Relaxed point defects in ZnNi5 (Cmmm)

Each is one defect in a periodic cell, named by the atoms that it adds and removes. Nearby atoms may have rearranged, and its site needn't be the most stable one. Unless it was free, the lattice is the bulk crystal's, which may come from another functional.

One Ni vacancy (Ni59Zn12, net moment 32.3 μB), relaxed in r2SCAN:
71
Lattice="-5.2718 -5.2666 7.0287 -5.2718 5.2666 7.0287 -5.2718 5.2666 -7.0287" pbc="T T T"
Ni -3.515 3.441 -3.516
Ni -7.014 3.491 -3.518
Ni -8.786 3.494 -1.774
Ni -5.268 3.486 -1.765
Ni -7.008 5.267 -1.78
Ni -8.786 7.04 -1.774
Ni -7.033 1.781 -1.749
Ni -3.515 1.773 -1.741
Zn -3.515 0 0.012
Ni -8.786 1.825 0.001
Ni -5.286 1.776 0.004
Ni -7.026 3.493 -0.008
Ni -3.515 3.478 -0.001
Zn -8.786 5.267 -0.017
Ni -8.786 8.708 0.001
Zn -10.469 0 0.067
Zn -7.104 0 0.067
Ni -5.304 0 1.757
Ni -1.725 0 1.757
Ni -10.529 1.813 1.757
Ni -7.044 1.813 1.757
Ni -3.515 1.778 1.757
Ni -8.786 3.498 1.757
Ni -5.27 3.484 1.757
Ni -10.548 5.267 1.757
Ni -7.024 5.267 1.757
Ni -8.786 7.035 1.757
Ni -10.529 8.721 1.757
Zn -10.469 0 3.447
Zn -7.104 0 3.447
Ni -5.286 -1.776 3.511
Zn -3.515 0 3.502
Ni -12.286 1.776 3.511
Ni -8.786 1.825 3.513
Ni -5.286 1.776 3.511
Ni -10.547 3.493 3.523
Ni -7.026 3.493 3.523
Ni -3.515 3.478 3.515
Zn -12.31 5.267 3.521
Zn -8.786 5.267 3.532
Ni -10.547 7.04 3.523
Ni -8.786 0 5.249
Ni -5.293 0 5.248
Ni -5.268 -3.486 5.279
Ni -7.033 -1.781 5.264
Ni -10.54 1.781 5.264
Ni -7.033 1.781 5.264
Ni -12.305 3.486 5.279
Ni -8.786 3.494 5.288
Ni -5.268 3.486 5.279
Ni -14.058 5.267 5.294
Ni -10.565 5.267 5.295
Ni -7.008 5.267 5.295
Ni -7.014 -3.491 7.032
Ni -5.275 -1.774 7.021
Zn -10.535 0 7.022
Zn -7.038 0 7.022
Ni -12.298 1.774 7.021
Ni -8.786 1.789 7.028
Ni -5.275 1.774 7.021
Ni -10.558 3.491 7.032
Ni -7.014 3.491 7.032
Ni -7.031 -1.783 8.786
Ni -8.786 0 8.786
Ni -10.542 1.783 8.786
Ni -7.031 1.783 8.786
Ni -12.316 3.454 8.786
Ni -8.786 3.489 8.786
Zn -10.535 0 10.55
Ni -8.786 1.789 10.544
Ni -12.298 1.774 10.551

One Zn vacancy (Ni60Zn11, net moment 33.7 μB), relaxed in r2SCAN:
71
Lattice="-5.2718 -5.2666 7.0287 -5.2718 5.2666 7.0287 -5.2718 5.2666 -7.0287" pbc="T T T"
Ni -7.024 3.486 -3.52
Ni -3.519 3.486 -3.52
Zn -5.272 5.267 -3.517
Ni -7.037 1.779 -1.755
Ni -3.507 1.779 -1.755
Ni -8.789 3.48 -1.758
Ni -5.272 3.481 -1.752
Ni -7.03 5.267 -1.754
Ni -8.789 7.053 -1.758
Zn -7.037 0 0
Zn -3.507 0 0
Ni -8.819 1.76 0
Ni -5.272 1.778 0
Ni -7.041 3.471 0
Ni -3.503 3.471 0
Zn -8.79 5.267 0
Zn -5.272 5.267 0
Ni -8.819 8.774 0
Ni -8.835 0 1.71
Ni -1.709 0 1.71
Ni -10.544 1.753 1.72
Ni -10.544 8.78 1.72
Ni -5.272 0 1.761
Ni -7.037 1.779 1.755
Ni -3.507 1.779 1.755
Ni -8.789 3.48 1.758
Ni -5.272 3.481 1.752
Ni -10.544 5.267 1.762
Ni -7.03 5.267 1.754
Ni -8.789 7.053 1.758
Ni -5.272 -1.79 3.521
Zn -7.043 0 3.503
Zn -3.501 0 3.503
Ni -12.296 1.781 3.509
Ni -8.791 1.781 3.509
Ni -5.272 1.79 3.521
Ni -10.544 3.477 3.508
Ni -7.024 3.486 3.52
Ni -3.519 3.486 3.52
Zn -12.314 5.267 3.526
Zn -8.773 5.267 3.526
Zn -5.272 5.267 3.517
Ni -10.544 7.056 3.508
Ni -5.272 -3.514 5.308
Ni -7.026 -1.786 5.271
Ni -8.785 0 5.275
Ni -5.272 0 5.266
Ni -10.544 1.786 5.276
Ni -7.026 1.786 5.271
Ni -12.309 3.488 5.274
Ni -8.779 3.488 5.274
Ni -5.272 3.514 5.308
Ni -14.107 5.267 5.318
Ni -10.544 5.267 5.268
Ni -6.981 5.267 5.318
Ni -6.996 -3.507 7.029
Ni -5.272 -1.792 7.029
Zn -7.025 0 7.029
Ni -12.313 1.795 7.029
Ni -8.775 1.795 7.029
Ni -5.272 1.792 7.029
Ni -10.544 3.489 7.029
Ni -6.996 3.507 7.029
Ni -7.026 -1.786 8.786
Ni -8.785 0 8.783
Ni -10.544 1.786 8.781
Ni -7.026 1.786 8.786
Ni -12.309 3.488 8.784
Ni -8.779 3.488 8.784
Ni -12.296 1.781 10.548
Ni -8.791 1.781 10.548
